Relaxed structures from a DFT study of gaseous Ta(NMe2)2; name: bis(dimethylamido)tantalum

They can include metastable forms and fragments. An ion may have rearranged or come apart. Learned potentials proposed many of the starting structures.

The neutral form of Ta(NMe2)2 (4 C, 12 H, 2 N and 1 Ta atoms, doublet), relaxed in ωB97X-D3(BJ):
19
pbc="F F F"
Ta -0.12 -0.85 -0.001
C -2.048 1.551 -0.669
N -1.698 0.162 -0.506
C -2.778 -0.778 -0.776
H -2.869 1.842 0.013
H -2.374 1.766 -1.704
H -1.175 2.182 -0.445
H -3.634 -0.631 -0.093
H -2.425 -1.821 -0.625
H -3.132 -0.711 -1.821
C 2.452 -1.517 0.785
N 1.677 -0.316 0.503
C 2.4 0.922 0.66
H 1.823 -2.422 0.64
H 3.317 -1.62 0.104
H 2.809 -1.543 1.83
H 3.272 0.969 -0.018
H 2.768 1.045 1.696
H 1.738 1.77 0.428

The cation of Ta(NMe2)2 (4 C, 12 H, 2 N and 1 Ta atoms, charge +1, singlet), relaxed in ωB97X-D3(BJ):
19
pbc="F F F"
Ta -0.138 -0.993 -0.004
C -1.868 1.54 -0.617
N -1.594 0.119 -0.475
C -2.715 -0.786 -0.755
H -2.671 1.846 0.073
H -2.179 1.768 -1.649
H -0.962 2.118 -0.385
H -3.555 -0.612 -0.064
H -2.402 -1.848 -0.615
H -3.057 -0.692 -1.797
C 2.392 -1.503 0.761
N 1.567 -0.325 0.469
C 2.221 0.967 0.61
H 1.798 -2.437 0.625
H 3.251 -1.572 0.076
H 2.741 -1.5 1.806
H 3.083 1.035 -0.073
H 2.575 1.105 1.645
H 1.512 1.771 0.368

The anion of Ta(NMe2)2 (4 C, 12 H, 2 N and 1 Ta atoms, charge -1, triplet), relaxed in ωB97X-D3(BJ):
19
pbc="F F F"
Ta -0.12 -0.715 -0.018
C -2.036 1.5 -1.24
N -1.803 0.193 -0.697
C -3.024 -0.549 -0.468
H -2.657 2.135 -0.567
H -2.562 1.461 -2.221
H -1.075 2.018 -1.398
H -3.71 -0.032 0.239
H -2.791 -1.538 -0.03
H -3.586 -0.732 -1.41
C 2.666 -1.541 0.454
N 1.764 -0.434 0.683
C 2.414 0.71 1.257
H 2.119 -2.388 -0.003
H 3.496 -1.277 -0.239
H 3.121 -1.915 1.398
H 3.228 1.105 0.607
H 2.873 0.48 2.245
H 1.682 1.52 1.408
